Relaxed structures: P6/mmm TiB2(0001) on I4/mmm Ba4As2O(001)

10 cells of TiB2(0001) on 3 of Ba4As2O(001), with [1-100] along [010]; the film is strained by +1.8% and −2.0% in the plane and +0.2% along its normal. The learned potential PET-MAD placed the film on the substrate, for up to three pairs of terminations. DFT then relaxed up to 6 Å on each side of the interface, with the rest of the substrate held and the rest of the film rigid, and the same atoms of each slab alone.

The interface (18 As, 80 B, 36 Ba, 9 O and 40 Ti atoms), relaxed in r2SCAN+rVV10:
183
Lattice="5.1361 0 0 0 15.4082 0 0 0 50.4" pbc="T T F"
Ba 0.001 0.014 6.91
Ba 0.001 5.15 6.91
Ba 0.001 10.286 6.91
As 2.565 2.566 7.642
As 2.565 7.702 7.642
As 2.565 12.838 7.642
O 0.003 0.004 9.474
O 0.003 5.14 9.474
O 0.003 10.276 9.474
Ba 2.565 0.003 9.885
Ba 5.133 2.574 9.889
Ba 2.565 5.139 9.885
Ba 5.133 7.71 9.889
Ba 2.565 10.275 9.885
Ba 5.133 12.846 9.889
As 2.568 2.568 12.379
As 2.568 7.704 12.379
As 2.568 12.84 12.379
Ba 0 0 13.058
Ba 0 5.136 13.058
Ba 0 10.272 13.058
Ba 2.568 2.568 15.639
Ba 2.568 7.704 15.639
Ba 2.568 12.84 15.639
As 0 0 16.318
As 0 5.136 16.318
As 0 10.272 16.318
Ba 2.568 0 18.659
Ba 0 2.568 18.659
O 2.568 2.568 18.659
Ba 2.568 5.136 18.659
Ba 0 7.704 18.659
O 2.568 7.704 18.659
Ba 2.568 10.272 18.659
Ba 0 12.84 18.659
O 2.568 12.84 18.659
As 0 0 21
As 0 5.136 21
As 0 10.272 21
Ba 2.568 2.568 21.679
Ba 2.568 7.704 21.679
Ba 2.568 12.84 21.679
Ba 0 0 24.261
Ba 0 5.136 24.261
Ba 0 10.272 24.261
As 2.568 2.568 24.939
As 2.568 7.704 24.939
As 2.568 12.84 24.939
Ba 0.016 12.843 26.95
O 0.043 0.036 27.011
O 0.043 10.243 27.011
O 0.059 5.138 27.105
Ba 2.614 5.135 27.102
Ba 2.608 10.3 27.276
Ba 2.608 15.386 27.272
Ba 0.006 2.533 27.394
Ba 0.006 7.745 27.386
As 2.727 12.847 29.488
Ba 0.257 5.147 29.933
Ba 0.166 10.773 29.877
Ba 0.166 14.924 29.878
As 2.591 2.163 30.144
As 2.589 8.134 30.146
Ti 2.85 12.854 32.127
Ti 2.85 0.542 32.316
Ti 0.304 2.083 32.324
Ti 2.855 3.655 32.327
Ti 2.855 6.645 32.327
Ti 0.304 8.217 32.325
Ti 2.849 9.759 32.316
Ti 0.274 11.3 32.446
Ti 0.274 14.409 32.446
Ti 0.286 5.15 32.481
B 1.149 0.537 33.898
B 4.562 0.538 33.899
B 2.001 2.073 33.889
B 3.716 2.073 33.88
B 1.153 3.603 33.91
B 4.565 3.602 33.909
B 2.002 5.15 33.93
B 3.715 5.15 33.928
B 1.153 6.698 33.91
B 4.565 6.699 33.909
B 2.001 8.228 33.889
B 3.716 8.228 33.881
B 1.149 9.763 33.898
B 4.561 9.763 33.899
B 2 11.315 33.88
B 3.707 11.314 33.885
B 1.154 12.855 33.889
B 4.552 12.855 33.895
B 2 14.394 33.88
B 3.707 14.395 33.885
Ti 2.857 0.526 35.516
Ti 0.289 2.07 35.517
Ti 2.858 3.602 35.525
Ti 0.289 5.15 35.535
Ti 2.858 6.699 35.525
Ti 0.289 8.231 35.518
Ti 2.857 9.775 35.516
Ti 0.288 11.312 35.52
Ti 2.855 12.855 35.522
Ti 0.288 14.397 35.52
B 1.148 0.528 37.129
B 4.565 0.528 37.129
B 1.997 2.069 37.129
B 3.716 2.068 37.129
B 1.148 3.609 37.129
B 4.565 3.61 37.129
B 1.997 5.151 37.129
B 3.716 5.15 37.129
B 1.148 6.691 37.129
B 4.565 6.692 37.129
B 1.997 8.232 37.129
B 3.716 8.232 37.129
B 1.148 9.773 37.129
B 4.565 9.773 37.129
B 1.997 11.314 37.129
B 3.716 11.313 37.129
B 1.148 12.854 37.129
B 4.565 12.855 37.129
B 1.997 14.396 37.129
B 3.716 14.395 37.129
Ti 2.857 0.528 38.741
Ti 0.289 2.069 38.741
Ti 2.857 3.609 38.741
Ti 0.289 5.15 38.741
Ti 2.857 6.691 38.741
Ti 0.289 8.232 38.741
Ti 2.857 9.773 38.741
Ti 0.289 11.313 38.741
Ti 2.857 12.854 38.741
Ti 0.289 14.395 38.741
B 1.147 0.527 40.342
B 4.566 0.527 40.343
B 1.998 2.068 40.343
B 3.715 2.068 40.342
B 1.147 3.609 40.342
B 4.566 3.609 40.343
B 1.998 5.15 40.343
B 3.715 5.149 40.342
B 1.147 6.69 40.342
B 4.566 6.691 40.343
B 1.998 8.231 40.343
B 3.715 8.231 40.342
B 1.147 9.772 40.342
B 4.566 9.772 40.343
B 1.998 11.313 40.343
B 3.715 11.313 40.342
B 1.147 12.854 40.342
B 4.566 12.854 40.343
B 1.998 14.395 40.343
B 3.715 14.395 40.342
Ti 2.855 0.525 41.98
Ti 0.287 2.066 41.98
Ti 2.855 3.607 41.98
Ti 0.287 5.147 41.98
Ti 2.855 6.688 41.98
Ti 0.287 8.229 41.98
Ti 2.855 9.77 41.98
Ti 0.287 11.311 41.98
Ti 2.855 12.851 41.98
Ti 0.287 14.392 41.98
B 1.142 0.524 43.481
B 4.566 0.526 43.482
B 1.998 2.067 43.482
B 3.71 2.065 43.481
B 1.142 3.606 43.481
B 4.566 3.608 43.482
B 1.998 5.149 43.482
B 3.71 5.147 43.481
B 1.142 6.688 43.481
B 4.566 6.69 43.482
B 1.998 8.23 43.482
B 3.71 8.229 43.481
B 1.142 9.77 43.481
B 4.566 9.771 43.482
B 1.998 11.312 43.482
B 3.71 11.31 43.481
B 1.142 12.851 43.481
B 4.566 12.853 43.482
B 1.998 14.394 43.482
B 3.71 14.392 43.481

The strained slab of P6/mmm TiB2(0001) alone (80 B and 40 Ti atoms), relaxed in r2SCAN+rVV10:
120
Lattice="5.1361 0 0 0 15.4082 0 0 0 25.6" pbc="T T F"
Ti 2.928 0.534 7.262
Ti 0.359 2.075 7.262
Ti 2.928 3.616 7.263
Ti 0.359 5.157 7.262
Ti 2.928 6.697 7.263
Ti 0.359 8.238 7.262
Ti 2.928 9.779 7.262
Ti 0.359 11.32 7.262
Ti 2.928 12.861 7.262
Ti 0.359 14.402 7.263
B 1.219 0.534 8.795
B 4.636 0.534 8.795
B 2.068 2.075 8.795
B 3.787 2.075 8.795
B 1.219 3.616 8.795
B 4.636 3.616 8.795
B 2.068 5.157 8.795
B 3.787 5.157 8.795
B 1.219 6.697 8.795
B 4.636 6.697 8.795
B 2.068 8.238 8.795
B 3.787 8.238 8.795
B 1.219 9.779 8.795
B 4.636 9.779 8.795
B 2.068 11.32 8.795
B 3.787 11.32 8.795
B 1.219 12.861 8.795
B 4.636 12.861 8.795
B 2.068 14.401 8.795
B 3.787 14.402 8.795
Ti 2.928 0.534 10.414
Ti 0.359 2.075 10.414
Ti 2.928 3.616 10.414
Ti 0.359 5.157 10.414
Ti 2.928 6.697 10.414
Ti 0.359 8.238 10.414
Ti 2.928 9.779 10.414
Ti 0.359 11.32 10.414
Ti 2.928 12.861 10.414
Ti 0.359 14.402 10.414
B 1.219 0.534 12.022
B 4.636 0.534 12.023
B 2.068 2.075 12.023
B 3.787 2.075 12.022
B 1.219 3.615 12.022
B 4.636 3.616 12.023
B 2.068 5.157 12.023
B 3.787 5.156 12.022
B 1.219 6.697 12.022
B 4.636 6.698 12.023
B 2.068 8.239 12.023
B 3.787 8.238 12.022
B 1.219 9.779 12.022
B 4.636 9.779 12.023
B 2.068 11.32 12.023
B 3.787 11.319 12.022
B 1.219 12.86 12.022
B 4.636 12.861 12.023
B 2.068 14.402 12.023
B 3.787 14.401 12.022
Ti 2.928 0.534 13.635
Ti 0.359 2.075 13.635
Ti 2.928 3.615 13.635
Ti 0.359 5.156 13.635
Ti 2.928 6.697 13.635
Ti 0.359 8.238 13.635
Ti 2.928 9.779 13.635
Ti 0.359 11.319 13.635
Ti 2.928 12.86 13.635
Ti 0.359 14.401 13.635
B 1.218 0.533 15.236
B 4.636 0.533 15.236
B 2.068 2.074 15.236
B 3.786 2.074 15.236
B 1.218 3.615 15.236
B 4.636 3.615 15.236
B 2.068 5.156 15.236
B 3.786 5.156 15.236
B 1.218 6.697 15.236
B 4.636 6.697 15.236
B 2.068 8.238 15.236
B 3.786 8.237 15.236
B 1.218 9.778 15.236
B 4.636 9.778 15.236
B 2.068 11.319 15.236
B 3.786 11.319 15.236
B 1.218 12.86 15.236
B 4.636 12.86 15.236
B 2.068 14.401 15.236
B 3.786 14.401 15.236
Ti 2.926 0.531 16.874
Ti 0.358 2.072 16.874
Ti 2.926 3.613 16.874
Ti 0.358 5.154 16.874
Ti 2.926 6.694 16.874
Ti 0.358 8.235 16.874
Ti 2.926 9.776 16.874
Ti 0.358 11.317 16.874
Ti 2.926 12.858 16.874
Ti 0.358 14.399 16.874
B 1.213 0.531 18.374
B 4.637 0.532 18.375
B 2.069 2.073 18.375
B 3.781 2.071 18.374
B 1.213 3.612 18.374
B 4.637 3.614 18.375
B 2.069 5.155 18.375
B 3.781 5.153 18.374
B 1.213 6.694 18.374
B 4.637 6.696 18.375
B 2.069 8.236 18.375
B 3.781 8.235 18.374
B 1.213 9.776 18.374
B 4.637 9.777 18.375
B 2.069 11.318 18.375
B 3.781 11.316 18.374
B 1.213 12.857 18.374
B 4.637 12.859 18.375
B 2.069 14.4 18.375
B 3.781 14.398 18.374

The interface (18 As, 80 B, 36 Ba, 9 O and 40 Ti atoms), relaxed in r2SCAN+rVV10:
183
Lattice="5.1361 0 0 0 15.4082 0 0 0 50.4" pbc="T T F"
Ba 0.001 0.014 6.505
Ba 0.001 5.15 6.505
Ba 0.001 10.286 6.505
As 2.565 2.566 7.237
As 2.565 7.702 7.237
As 2.565 12.838 7.237
O 0.003 0.004 9.069
O 0.003 5.14 9.069
O 0.003 10.276 9.069
Ba 2.565 0.003 9.48
Ba 5.133 2.574 9.484
Ba 2.565 5.139 9.48
Ba 5.133 7.71 9.484
Ba 2.565 10.275 9.48
Ba 5.133 12.846 9.484
As 2.568 2.568 11.974
As 2.568 7.704 11.974
As 2.568 12.84 11.974
Ba 0 0 12.653
Ba 0 5.136 12.653
Ba 0 10.272 12.653
Ba 2.568 2.568 15.234
Ba 2.568 7.704 15.234
Ba 2.568 12.84 15.234
As 0 0 15.913
As 0 5.136 15.913
As 0 10.272 15.913
Ba 2.568 0 18.254
Ba 0 2.568 18.254
O 2.568 2.568 18.254
Ba 2.568 5.136 18.254
Ba 0 7.704 18.254
O 2.568 7.704 18.254
Ba 2.568 10.272 18.254
Ba 0 12.84 18.254
O 2.568 12.84 18.254
As 0 0 20.595
As 0 5.136 20.595
As 0 10.272 20.595
Ba 2.568 2.568 21.274
Ba 2.568 7.704 21.274
Ba 2.568 12.84 21.274
Ba 0 0 23.855
Ba 0 5.136 23.855
Ba 0 10.272 23.855
As 2.568 2.568 24.534
As 2.568 7.704 24.534
As 2.568 12.84 24.534
O 0.007 10.276 26.484
O 0.005 0.072 26.602
O 0.004 5.059 26.585
Ba 2.572 5.286 26.834
Ba 0.005 7.742 26.776
Ba 2.572 15.238 26.796
Ba 2.576 10.277 26.893
Ba 0.004 12.792 26.873
Ba 0 2.568 26.954
As 2.582 7.758 29.01
As 2.575 12.793 29.086
Ba 0.053 10.091 30.094
Ba 0.017 5.71 30.191
Ba 0.033 14.969 30.205
As 2.597 2.721 30.503
B 1.732 2.744 32.52
B 3.476 2.744 32.518
B 0.891 1.173 32.664
B 4.318 1.173 32.664
B 0.893 4.314 32.681
B 4.316 4.313 32.683
B 1.745 5.839 32.682
B 3.464 5.839 32.685
B 0.893 7.372 32.66
B 4.316 7.372 32.66
B 1.751 8.929 32.679
B 3.458 8.929 32.675
B 1.752 11.978 32.677
B 3.457 11.978 32.676
B 0.893 13.534 32.697
B 4.316 13.534 32.696
B 1.745 15.057 32.689
B 3.464 15.057 32.689
B 0.907 10.451 32.767
B 4.302 10.451 32.763
Ti 0.037 2.744 34.144
Ti 2.605 1.205 34.189
Ti 2.605 4.286 34.191
Ti 0.036 5.831 34.218
Ti 2.605 7.37 34.195
Ti 0.036 8.906 34.205
Ti 0.036 11.995 34.204
Ti 2.605 13.531 34.208
Ti 0.036 15.07 34.227
Ti 2.605 10.449 34.257
B 0.897 1.209 35.832
B 4.313 1.209 35.832
B 1.743 2.745 35.813
B 3.466 2.745 35.813
B 0.897 4.282 35.831
B 4.313 4.282 35.831
B 1.746 5.823 35.833
B 3.464 5.823 35.833
B 0.897 7.365 35.84
B 4.313 7.365 35.841
B 1.745 8.905 35.842
B 3.465 8.905 35.841
B 1.745 11.994 35.844
B 3.465 11.994 35.844
B 0.897 13.535 35.846
B 4.313 13.535 35.845
B 1.746 15.078 35.837
B 3.464 15.078 35.837
B 0.896 10.45 35.851
B 4.314 10.45 35.851
Ti 2.605 1.205 37.446
Ti 0.037 2.746 37.446
Ti 2.605 4.286 37.446
Ti 0.037 5.827 37.446
Ti 2.605 7.368 37.446
Ti 0.037 8.909 37.446
Ti 2.605 10.45 37.446
Ti 0.037 11.991 37.446
Ti 2.605 13.531 37.446
Ti 0.037 15.072 37.446
B 0.897 1.205 39.058
B 4.314 1.205 39.059
B 1.745 2.746 39.059
B 3.465 2.746 39.058
B 0.897 4.286 39.058
B 4.314 4.287 39.059
B 1.745 5.828 39.059
B 3.465 5.827 39.058
B 0.897 7.368 39.058
B 4.314 7.369 39.059
B 1.745 8.909 39.059
B 3.465 8.909 39.058
B 0.897 10.45 39.058
B 4.314 10.45 39.059
B 1.745 11.991 39.059
B 3.465 11.99 39.058
B 0.897 13.531 39.058
B 4.314 13.532 39.059
B 1.745 15.073 39.059
B 3.465 15.072 39.058
Ti 2.604 1.204 40.652
Ti 0.036 2.745 40.652
Ti 2.604 4.286 40.652
Ti 0.036 5.827 40.652
Ti 2.604 7.368 40.652
Ti 0.036 8.909 40.652
Ti 2.604 10.449 40.652
Ti 0.036 11.99 40.652
Ti 2.604 13.531 40.652
Ti 0.036 15.072 40.652
B 0.895 1.204 42.28
B 4.311 1.204 42.281
B 1.742 2.745 42.281
B 3.463 2.745 42.28
B 0.895 4.286 42.28
B 4.311 4.285 42.281
B 1.742 5.826 42.281
B 3.463 5.827 42.28
B 0.895 7.367 42.28
B 4.311 7.367 42.281
B 1.742 8.908 42.281
B 3.463 8.908 42.28
B 0.895 10.449 42.28
B 4.311 10.449 42.281
B 1.742 11.989 42.281
B 3.463 11.99 42.28
B 0.895 13.531 42.28
B 4.311 13.53 42.281
B 1.742 15.071 42.281
B 3.463 15.072 42.28
Ti 2.603 1.203 43.855
Ti 0.035 2.744 43.855
Ti 2.603 4.285 43.855
Ti 0.035 5.826 43.855
Ti 2.603 7.367 43.855
Ti 0.035 8.908 43.855
Ti 2.603 10.448 43.855
Ti 0.035 11.989 43.855
Ti 2.603 13.53 43.855
Ti 0.035 15.071 43.855

The strained slab of P6/mmm TiB2(0001) alone (80 B and 40 Ti atoms), relaxed in r2SCAN+rVV10:
120
Lattice="5.1361 0 0 0 15.4082 0 0 0 25.6" pbc="T T F"
B 0.904 1.199 7.208
B 4.33 1.199 7.208
B 1.762 2.74 7.208
B 3.472 2.74 7.208
B 0.903 4.28 7.208
B 4.33 4.281 7.208
B 1.762 5.822 7.208
B 3.472 5.822 7.208
B 0.904 7.362 7.208
B 4.33 7.363 7.208
B 1.762 8.904 7.208
B 3.472 8.903 7.208
B 0.904 10.444 7.208
B 4.33 10.444 7.208
B 1.762 11.985 7.208
B 3.472 11.985 7.208
B 0.904 13.525 7.208
B 4.33 13.526 7.208
B 1.762 15.067 7.208
B 3.472 15.066 7.208
Ti 2.617 1.199 8.709
Ti 0.049 2.74 8.708
Ti 2.617 4.281 8.708
Ti 0.049 5.822 8.709
Ti 2.617 7.362 8.708
Ti 0.049 8.903 8.709
Ti 2.617 10.444 8.709
Ti 0.049 11.985 8.708
Ti 2.617 13.526 8.708
Ti 0.049 15.067 8.708
B 0.909 1.199 10.355
B 4.325 1.199 10.355
B 1.757 2.74 10.355
B 3.477 2.74 10.355
B 0.909 4.281 10.355
B 4.325 4.281 10.355
B 1.757 5.822 10.355
B 3.477 5.822 10.355
B 0.909 7.362 10.355
B 4.325 7.362 10.355
B 1.757 8.903 10.355
B 3.477 8.903 10.355
B 0.909 10.444 10.355
B 4.325 10.444 10.355
B 1.757 11.985 10.355
B 3.477 11.985 10.355
B 0.909 13.526 10.355
B 4.325 13.526 10.355
B 1.757 15.066 10.355
B 3.477 15.066 10.355
Ti 2.617 1.199 11.966
Ti 0.049 2.74 11.966
Ti 2.617 4.281 11.966
Ti 0.049 5.822 11.966
Ti 2.617 7.363 11.966
Ti 0.049 8.903 11.966
Ti 2.617 10.444 11.966
Ti 0.049 11.985 11.966
Ti 2.617 13.526 11.966
Ti 0.049 15.067 11.966
B 0.909 1.199 13.578
B 4.326 1.2 13.579
B 1.758 2.741 13.579
B 3.477 2.74 13.578
B 0.909 4.281 13.578
B 4.326 4.282 13.579
B 1.758 5.822 13.579
B 3.477 5.822 13.578
B 0.909 7.362 13.578
B 4.326 7.363 13.579
B 1.758 8.904 13.579
B 3.477 8.903 13.578
B 0.909 10.444 13.578
B 4.326 10.445 13.579
B 1.758 11.986 13.579
B 3.477 11.985 13.578
B 0.909 13.526 13.578
B 4.326 13.527 13.579
B 1.758 15.067 13.579
B 3.477 15.067 13.578
Ti 2.616 1.199 15.172
Ti 0.048 2.74 15.172
Ti 2.616 4.281 15.172
Ti 0.048 5.822 15.172
Ti 2.616 7.362 15.172
Ti 0.048 8.903 15.172
Ti 2.616 10.444 15.172
Ti 0.048 11.985 15.172
Ti 2.616 13.526 15.172
Ti 0.048 15.066 15.172
B 0.907 1.199 16.8
B 4.323 1.198 16.801
B 1.755 2.739 16.801
B 3.475 2.74 16.8
B 0.907 4.28 16.8
B 4.323 4.28 16.801
B 1.755 5.821 16.801
B 3.475 5.821 16.8
B 0.907 7.362 16.8
B 4.323 7.362 16.801
B 1.755 8.902 16.801
B 3.475 8.903 16.8
B 0.907 10.444 16.8
B 4.323 10.443 16.801
B 1.755 11.984 16.801
B 3.475 11.985 16.8
B 0.907 13.525 16.8
B 4.323 13.525 16.801
B 1.755 15.066 16.801
B 3.475 15.066 16.8
Ti 2.615 1.198 18.375
Ti 0.047 2.739 18.375
Ti 2.615 4.28 18.375
Ti 0.047 5.821 18.375
Ti 2.615 7.361 18.375
Ti 0.047 8.902 18.375
Ti 2.615 10.443 18.375
Ti 0.047 11.984 18.375
Ti 2.615 13.525 18.375
Ti 0.047 15.065 18.375
